Relaxed surfaces of Sc2CoSi2 (C2/m)

Miller indices refer to the conventional cell with roughly a = 9.9 Å, b = 3.9 Å, c = 9.4 Å, beta = 118.9°. A slab's termination, or an adsorbate's site, needn't be the most stable one. Unless it was free, the lattice is the bulk crystal's, which may come from another functional.

A (10-1) slab (8 Co, 16 Sc and 16 Si atoms), relaxed in r2SCAN:
40
Lattice="3.9607 0 0 0 19.5919 0 0 0 21.8931" pbc="T T F"
Sc 1.98 1.212 7.556
Sc 1.98 11.008 7.556
Si 1.98 5.794 7.795
Si 1.98 15.591 7.796
Co 1.98 8.124 8.048
Co 1.98 17.921 8.047
Si 0 9.216 8.088
Si 0 19.012 8.088
Sc 0 3.896 8.211
Sc 0 13.692 8.212
Si 0 1.493 9.498
Sc 0 6.801 9.451
Si 0 11.289 9.498
Sc 0 16.597 9.451
Si 1.98 4.792 9.992
Si 1.98 14.588 9.993
Co 1.98 2.422 10.081
Co 1.98 12.218 10.08
Sc 1.98 9.422 10.29
Sc 1.98 19.218 10.291
Sc 0 3.814 11.602
Sc 0 13.61 11.603
Co 0 1.019 11.812
Co 0 10.814 11.813
Si 0 8.444 11.9
Si 0 18.24 11.901
Si 1.98 1.947 12.395
Sc 1.98 6.436 12.442
Si 1.98 11.744 12.395
Sc 1.98 16.232 12.442
Sc 1.98 9.34 13.681
Sc 1.98 19.137 13.682
Si 1.98 4.021 13.805
Co 0 5.112 13.846
Si 1.98 13.817 13.805
Co 0 14.908 13.845
Si 0 7.442 14.098
Si 0 17.238 14.098
Sc 0 2.229 14.337
Sc 0 12.025 14.337

A (10-1) slab with H added as an adsorbate (16 Co, 1 H, 32 Sc and 32 Si atoms, net moment 1.1 μB), relaxed in r2SCAN with the first 40 atoms held:
81
Lattice="7.9213 0 0 0 19.5919 0 0 0 21.8931" pbc="T T F"
Sc 1.98 1.212 6.306
Sc 5.941 1.212 6.306
Sc 1.98 11.008 6.306
Sc 5.941 11.008 6.306
Si 1.98 5.794 6.545
Si 5.941 5.794 6.545
Si 1.98 15.591 6.546
Si 5.941 15.591 6.546
Co 1.98 8.124 6.798
Co 5.941 8.124 6.798
Si 0 9.216 6.838
Si 3.961 9.216 6.838
Co 1.98 17.921 6.797
Co 5.941 17.921 6.797
Si 0 19.012 6.838
Si 3.961 19.012 6.838
Sc 0 3.896 6.961
Sc 3.961 3.896 6.961
Sc 0 13.692 6.962
Sc 3.961 13.692 6.962
Si 0 1.493 8.248
Si 3.961 1.493 8.248
Sc 0 6.801 8.201
Sc 3.961 6.801 8.201
Si 0 11.289 8.248
Si 3.961 11.289 8.248
Sc 0 16.597 8.201
Sc 3.961 16.597 8.201
Si 1.98 4.792 8.742
Si 5.941 4.792 8.742
Si 1.98 14.588 8.743
Si 5.941 14.588 8.743
Co 1.98 2.422 8.831
Co 5.941 2.422 8.831
Co 1.98 12.218 8.83
Co 5.941 12.218 8.83
Sc 1.98 9.422 9.04
Sc 5.941 9.422 9.04
Sc 1.98 19.218 9.041
Sc 5.941 19.218 9.041
Sc 0 3.813 10.354
Sc 3.96 3.813 10.354
Sc 0.016 13.616 10.359
Sc 3.945 13.616 10.359
Co 0 1.016 10.565
Co 3.96 1.016 10.565
Co 0.01 10.812 10.579
Co 3.951 10.812 10.579
Si 3.964 8.444 10.652
Si 7.918 8.444 10.652
Si 0.002 18.237 10.651
Si 3.958 18.237 10.651
Si 1.98 1.945 11.147
Si 5.941 1.946 11.146
Si 5.941 11.757 11.074
Sc 1.98 6.436 11.193
Sc 5.941 6.435 11.195
Si 1.98 11.755 11.175
Sc 1.98 16.213 11.208
Sc 5.941 16.244 11.18
Sc 1.98 9.338 12.415
Sc 1.98 19.132 12.434
Sc 5.941 19.135 12.43
Sc 5.941 9.367 12.461
Si 5.941 13.86 12.505
Si 1.98 4.022 12.555
Si 5.941 4.02 12.559
Co 3.961 5.116 12.598
Co 7.921 5.116 12.598
Si 1.98 13.762 12.608
Co 0.021 14.899 12.61
Co 3.94 14.899 12.61
Si 0 7.449 12.848
Si 3.96 7.449 12.848
Si 3.965 17.233 12.85
Si 7.917 17.233 12.85
Sc 0 2.226 13.088
Sc 3.961 2.226 13.088
Sc 4.105 11.993 13.105
Sc 7.777 11.993 13.105
H 5.941 10.951 13.813
